Relaxed structures: F-43m GaN(100) on Fm-3m MgO(100)

4 cells of GaN(100) on 5 of MgO(100), with [01-1] along [01-3]; the film is strained by +4.0% and +4.0% in the plane and −4.5% along its normal. The learned potential PET-MAD placed the film on the substrate, for up to three pairs of terminations. DFT then relaxed up to 6 Å on each side of the interface, with the rest of the substrate held and the rest of the film rigid, and the same atoms of each slab alone.

The interface (36 Ga, 45 Mg, 36 N and 45 O atoms), relaxed in r2SCAN+rVV10:
162
Lattice="2.9591 5.9181 0 -5.9181 2.9591 0 0 0 50.4" pbc="T T F"
O -1.482 1.479 6.59
Mg -2.962 2.959 6.606
Mg -0.003 2.959 6.606
O -4.441 4.438 6.59
O -1.482 4.438 6.59
O 1.477 4.438 6.59
Mg -2.962 5.918 6.606
Mg -0.003 5.918 6.606
Mg 2.956 5.918 6.606
O -1.482 7.397 6.59
Mg -1.482 1.479 8.694
O -2.962 2.958 8.713
O -0.003 2.959 8.713
Mg -4.441 4.439 8.694
Mg -1.482 4.439 8.694
Mg 1.477 4.439 8.694
O -2.962 5.918 8.713
O -0.003 5.918 8.713
O 2.956 5.918 8.713
Mg -1.482 7.397 8.694
O -1.481 1.479 10.806
Mg -2.961 2.959 10.789
Mg -0.002 2.959 10.789
O -4.44 4.438 10.806
O -1.481 4.438 10.806
O 1.478 4.438 10.806
Mg -2.961 5.918 10.789
Mg -0.002 5.918 10.789
Mg 2.957 5.918 10.789
O -1.481 7.397 10.806
O 0 0 12.889
Mg -1.48 1.48 12.889
O -2.959 2.959 12.889
O 0 2.959 12.889
Mg -4.439 4.439 12.889
Mg -1.48 4.439 12.889
Mg 1.48 4.439 12.889
O -2.959 5.918 12.889
O 0 5.918 12.889
Mg -1.48 7.398 12.889
Mg 0 0 14.981
O -1.48 1.48 14.981
Mg -2.959 2.959 14.981
Mg 0 2.959 14.981
O -4.439 4.439 14.981
O -1.48 4.439 14.981
O 1.48 4.439 14.981
Mg -2.959 5.918 14.981
Mg 0 5.918 14.981
O -1.48 7.398 14.981
O 0 0 17.073
Mg -1.48 1.48 17.073
O -2.959 2.959 17.073
O 0 2.959 17.073
Mg -4.439 4.439 17.073
Mg -1.48 4.439 17.073
Mg 1.48 4.439 17.073
O -2.959 5.918 17.073
O 0 5.918 17.073
Mg -1.48 7.398 17.073
O -1.479 1.479 19.179
Mg -5.909 2.961 19.167
Mg -2.962 2.957 19.176
Mg 0.003 2.961 19.176
O -4.439 4.438 19.173
O -1.48 4.438 19.179
O 1.473 4.446 19.163
Mg -2.968 5.915 19.167
Mg 0 5.918 19.17
O -1.473 7.389 19.163
Mg -1.452 1.427 21.269
O -2.983 2.933 21.266
O 0.024 2.984 21.266
Mg -4.439 4.438 21.321
Mg 1.534 4.438 21.257
Mg -1.507 4.49 21.269
O -2.966 5.944 21.252
O 0 5.918 21.315
Mg -1.534 7.397 21.258
O -2.952 8.85 21.252
Mg -0.069 2.913 23.247
Mg -2.89 3.003 23.247
O -1.478 1.484 23.317
O -1.48 4.432 23.316
O -4.439 4.438 23.432
Mg 0.001 5.917 23.385
O 1.393 4.45 23.771
O -1.392 7.384 23.77
Mg -0.032 0.191 24.032
Mg -2.927 5.725 24.03
Ga -3.842 1.927 25.584
Ga 0.885 3.984 25.585
N -5.262 2.943 26.141
N -3.614 5.926 26.141
N -2.238 1.424 26.248
N -0.72 4.484 26.248
Ga -1.478 2.954 27.221
Ga -4.437 4.434 27.189
Ga -2.958 7.393 27.34
Ga 0.001 5.913 27.378
N 0.014 2.206 28.313
N -2.97 3.702 28.312
N 1.496 5.167 28.404
N -1.494 6.659 28.404
Ga -0.717 0.753 29.42
Ga -3.69 2.24 29.424
Ga 0.732 3.668 29.424
Ga -2.241 5.155 29.42
N -2.213 1.48 30.485
N -5.172 2.96 30.5
N -0.745 4.428 30.485
N -3.705 5.907 30.5
Ga -1.48 2.954 31.558
Ga -4.439 4.434 31.558
Ga 0 5.913 31.558
Ga -2.959 7.393 31.558
N 0 2.215 32.631
N -2.959 3.694 32.631
N 1.479 5.173 32.631
N -1.48 6.653 32.631
Ga -0.74 0.735 33.705
Ga -3.699 2.215 33.705
Ga 0.74 3.694 33.705
Ga -2.22 5.173 33.705
N -2.22 1.475 34.779
N -5.179 2.954 34.779
N -0.74 4.434 34.779
N -3.699 5.913 34.779
Ga -1.48 2.954 35.852
Ga -4.439 4.434 35.852
Ga 0 5.913 35.852
Ga -2.959 7.393 35.852
N 0 2.215 36.926
N -2.959 3.694 36.926
N 1.479 5.173 36.926
N -1.48 6.653 36.926
Ga -0.74 0.735 37.999
Ga -3.699 2.215 37.999
Ga 0.74 3.694 37.999
Ga -2.22 5.173 37.999
N -2.22 1.475 39.073
N -5.179 2.954 39.073
N -0.74 4.434 39.073
N -3.699 5.913 39.073
Ga -1.48 2.955 40.138
Ga -4.439 4.434 40.138
Ga 0 5.914 40.138
Ga -2.959 7.393 40.138
N 0.005 2.211 41.207
N -2.965 3.697 41.207
N 1.474 5.177 41.207
N -1.474 6.649 41.207
Ga -0.74 0.734 42.289
Ga -3.7 2.215 42.288
Ga 0.739 3.694 42.288
Ga -2.22 5.173 42.289
N -2.239 1.441 43.358
N -5.161 2.987 43.36
N -0.723 4.467 43.36
N -3.718 5.879 43.358
Ga -1.479 2.953 43.862
Ga -2.958 7.391 43.862

The strained slab of F-43m GaN(100) alone (36 Ga and 36 N atoms), relaxed in r2SCAN+rVV10:
72
Lattice="2.9591 5.9181 0 -5.9181 2.9591 0 0 0 32" pbc="T T F"
Ga -3.7 2.211 6.9
Ga 0.738 3.691 6.9
N -2.185 1.453 7.42
N -5.216 2.969 7.42
N -0.777 4.448 7.42
N -3.665 5.892 7.42
Ga -1.481 2.951 8.494
Ga -4.441 4.43 8.494
Ga -0.002 5.91 8.494
Ga -2.961 7.389 8.494
N -0.006 2.202 9.579
N -2.957 3.699 9.579
N 1.482 5.178 9.579
N -1.486 6.641 9.58
Ga -0.742 0.731 10.646
Ga -3.701 2.211 10.644
Ga 0.737 3.69 10.644
Ga -2.222 5.17 10.646
N -2.224 1.471 11.713
N -5.179 2.949 11.713
N -0.741 4.429 11.713
N -3.703 5.91 11.712
Ga -1.483 2.95 12.778
Ga -4.442 4.43 12.778
Ga -0.003 5.909 12.778
Ga -2.962 7.389 12.778
N -0.003 2.211 13.852
N -2.962 3.69 13.852
N 1.476 5.169 13.852
N -1.483 6.649 13.852
Ga -0.743 0.731 14.925
Ga -3.702 2.211 14.925
Ga 0.737 3.69 14.925
Ga -2.223 5.17 14.925
N -2.223 1.471 15.999
N -5.182 2.95 15.999
N -0.743 4.43 15.999
N -3.702 5.909 15.999
Ga -1.483 2.95 17.073
Ga -4.442 4.43 17.073
Ga -0.003 5.909 17.073
Ga -2.962 7.389 17.073
N -0.003 2.211 18.146
N -2.962 3.69 18.146
N 1.476 5.169 18.146
N -1.483 6.649 18.146
Ga -0.743 0.731 19.22
Ga -3.702 2.211 19.22
Ga 0.737 3.69 19.22
Ga -2.223 5.17 19.22
N -2.223 1.471 20.294
N -5.182 2.95 20.294
N -0.743 4.43 20.294
N -3.702 5.909 20.294
Ga -1.483 2.951 21.359
Ga -4.441 4.43 21.359
Ga -0.003 5.91 21.359
Ga -2.962 7.389 21.359
N 0.002 2.207 22.427
N -2.968 3.693 22.428
N 1.471 5.173 22.428
N -1.477 6.645 22.427
Ga -0.743 0.73 23.51
Ga -3.703 2.211 23.508
Ga 0.736 3.69 23.508
Ga -2.223 5.169 23.51
N -2.242 1.437 24.579
N -5.164 2.983 24.58
N -0.726 4.463 24.58
N -3.721 5.875 24.579
Ga -1.482 2.949 25.082
Ga -2.961 7.387 25.082

The interface (36 Ga, 45 Mg, 36 N and 45 O atoms), relaxed in r2SCAN+rVV10:
162
Lattice="2.9591 5.9181 0 -5.9181 2.9591 0 0 0 51.84" pbc="T T F"
O -1.482 1.479 6.64
O -4.441 4.438 6.64
O -1.482 4.438 6.64
O 1.477 4.438 6.64
O -1.482 7.397 6.64
Mg -2.962 2.959 6.656
Mg -0.003 2.959 6.656
Mg -2.962 5.918 6.656
Mg -0.003 5.918 6.656
Mg 2.956 5.918 6.656
Mg -1.482 1.479 8.744
Mg -4.441 4.439 8.744
Mg -1.482 4.439 8.744
Mg 1.477 4.439 8.744
Mg -1.482 7.397 8.744
O -2.962 2.958 8.763
O -0.003 2.959 8.763
O -2.962 5.918 8.763
O -0.003 5.918 8.763
O 2.956 5.918 8.763
Mg -2.961 2.959 10.839
Mg -0.002 2.959 10.839
Mg -2.961 5.918 10.839
Mg -0.002 5.918 10.839
Mg 2.957 5.918 10.839
O -1.481 1.479 10.856
O -4.44 4.438 10.856
O -1.481 4.438 10.856
O 1.478 4.438 10.856
O -1.481 7.397 10.856
O 0 0 12.939
Mg -1.48 1.48 12.939
O -2.959 2.959 12.939
O 0 2.959 12.939
Mg -4.439 4.439 12.939
Mg -1.48 4.439 12.939
Mg 1.48 4.439 12.939
O -2.959 5.918 12.939
O 0 5.918 12.939
Mg -1.48 7.398 12.939
Mg 0 0 15.031
O -1.48 1.48 15.031
Mg -2.959 2.959 15.031
Mg 0 2.959 15.031
O -4.439 4.439 15.031
O -1.48 4.439 15.031
O 1.48 4.439 15.031
Mg -2.959 5.918 15.031
Mg 0 5.918 15.031
O -1.48 7.398 15.031
O 0 0 17.124
Mg -1.48 1.48 17.124
O -2.959 2.959 17.124
O 0 2.959 17.124
Mg -4.439 4.439 17.124
Mg -1.48 4.439 17.124
Mg 1.48 4.439 17.124
O -2.959 5.918 17.124
O 0 5.918 17.124
Mg -1.48 7.398 17.124
Mg -0.001 0.003 19.236
O -1.477 1.482 19.232
Mg -2.958 2.959 19.234
Mg 0.003 2.957 19.236
O -4.44 4.436 19.232
O -1.476 4.437 19.231
O 1.48 4.439 19.232
Mg -2.962 5.915 19.232
Mg 0.005 5.921 19.232
O -1.481 7.4 19.231
O -2.958 2.959 21.338
Mg -1.47 4.429 21.335
O -2.97 5.912 21.316
O 0.014 5.926 21.316
Mg -1.486 7.408 21.335
O 0.005 0.013 21.36
Mg -1.454 1.479 21.363
O -0.002 2.947 21.36
Mg -4.461 4.44 21.363
Mg 1.481 4.439 21.353
Mg -2.957 2.96 23.402
O 1.482 4.44 23.422
O -1.512 4.47 23.405
Mg -2.953 5.932 23.372
Mg -0.002 5.906 23.372
O -1.443 7.367 23.404
O -1.506 1.482 23.582
Mg -0.005 3.006 23.636
O -4.408 4.439 23.581
Mg -2.949 8.832 23.636
N -0.167 3.422 25.781
N -2.773 8.422 25.781
Ga -1.282 2.361 26.746
Ga -4.618 3.568 26.745
Ga -0.005 4.905 26.806
Ga -2.932 6.94 26.806
N -2.949 2.964 27.711
N -1.469 5.923 27.732
N 0.01 1.485 27.965
N 1.49 4.443 27.993
Ga -2.23 4.446 28.867
Ga -0.709 7.401 28.867
Ga 0.755 2.951 28.985
Ga 2.225 5.936 28.985
N -0.764 3.72 29.993
N -3.662 5.166 30.002
N 0.724 6.68 30.002
N -2.174 8.126 29.993
Ga -1.48 2.236 31.067
Ga -4.417 3.691 31.068
Ga -0.005 5.186 31.064
Ga -2.933 6.66 31.064
N 0.01 1.484 32.133
N -2.949 2.964 32.133
N 1.49 4.443 32.133
N -1.469 5.923 32.133
Ga 0.75 2.964 33.207
Ga -2.209 4.443 33.207
Ga 2.229 5.923 33.207
Ga -0.73 7.402 33.207
N -0.73 3.703 34.281
N -3.689 5.183 34.281
N 0.75 6.662 34.281
N -2.209 8.142 34.281
Ga -1.469 2.224 35.354
Ga -4.428 3.703 35.354
Ga 0.01 5.183 35.354
Ga -2.949 6.662 35.354
N 0.01 1.484 36.428
N -2.949 2.964 36.428
N 1.49 4.443 36.428
N -1.469 5.923 36.428
Ga 0.75 2.964 37.502
Ga -2.209 4.443 37.502
Ga 2.229 5.923 37.502
Ga -0.73 7.402 37.502
N -0.73 3.703 38.575
N -3.689 5.183 38.575
N 0.75 6.662 38.575
N -2.209 8.142 38.575
Ga -1.469 2.224 39.649
Ga -4.428 3.703 39.649
Ga 0.01 5.183 39.649
Ga -2.949 6.662 39.649
N 0.01 1.482 40.719
N -2.948 2.965 40.738
N 1.49 4.445 40.738
N -1.47 5.921 40.719
Ga 0.738 2.944 41.783
Ga -2.2 4.464 41.789
Ga 2.238 5.944 41.789
Ga -0.741 7.383 41.783
N -0.729 3.699 42.871
N -3.695 5.184 42.871
N 0.743 6.664 42.871
N -2.209 8.137 42.871
Ga -1.744 2.353 43.91
Ga -4.16 3.563 43.907
Ga 0.278 5.043 43.907
Ga -3.223 6.792 43.91
N -2.927 3.012 45.091
N 1.512 4.492 45.091

The strained slab of F-43m GaN(100) alone (36 Ga and 36 N atoms), relaxed in r2SCAN+rVV10:
72
Lattice="2.9591 5.9181 0 -5.9181 2.9591 0 0 0 33.6" pbc="T T F"
N -0.779 3.731 7.062
N -2.259 8.17 7.062
Ga -1.324 2.502 8.242
Ga -4.561 3.425 8.242
Ga -0.122 4.905 8.242
Ga -2.804 6.94 8.242
N 0.016 1.489 9.292
N -2.948 2.959 9.293
N 1.491 4.439 9.293
N -1.464 5.927 9.293
Ga 0.77 2.955 10.368
Ga -2.225 4.453 10.361
Ga 2.214 5.932 10.361
Ga -0.709 7.394 10.368
N -0.729 3.705 11.432
N -3.685 5.183 11.444
N 0.754 6.662 11.444
N -2.209 8.143 11.432
Ga -1.465 2.231 12.502
Ga -4.43 3.698 12.502
Ga 0.009 5.177 12.502
Ga -2.944 6.669 12.502
N 0.012 1.484 13.57
N -2.947 2.964 13.57
N 1.491 4.443 13.57
N -1.468 5.923 13.57
Ga 0.751 2.964 14.644
Ga -2.208 4.443 14.644
Ga 2.231 5.923 14.644
Ga -0.728 7.402 14.644
N -0.728 3.704 15.718
N -3.687 5.183 15.718
N 0.751 6.663 15.718
N -2.208 8.142 15.718
Ga -1.468 2.224 16.791
Ga -4.427 3.704 16.791
Ga 0.012 5.183 16.791
Ga -2.947 6.663 16.791
N 0.012 1.484 17.865
N -2.947 2.964 17.865
N 1.491 4.443 17.865
N -1.468 5.923 17.865
Ga 0.751 2.964 18.938
Ga -2.208 4.443 18.938
Ga 2.231 5.923 18.938
Ga -0.728 7.402 18.938
N -0.728 3.704 20.012
N -3.687 5.183 20.012
N 0.751 6.663 20.012
N -2.208 8.142 20.012
Ga -1.468 2.224 21.086
Ga -4.427 3.704 21.086
Ga 0.012 5.183 21.086
Ga -2.947 6.663 21.086
N 0.011 1.482 22.156
N -2.947 2.965 22.175
N 1.492 4.445 22.175
N -1.469 5.921 22.156
Ga 0.74 2.944 23.22
Ga -2.199 4.465 23.227
Ga 2.24 5.944 23.227
Ga -0.74 7.383 23.22
N -0.728 3.699 24.308
N -3.694 5.185 24.308
N 0.745 6.664 24.308
N -2.207 8.138 24.308
Ga -1.742 2.353 25.347
Ga -4.159 3.564 25.343
Ga 0.28 5.043 25.343
Ga -3.222 6.792 25.347
N -2.925 3.013 26.528
N 1.513 4.492 26.528
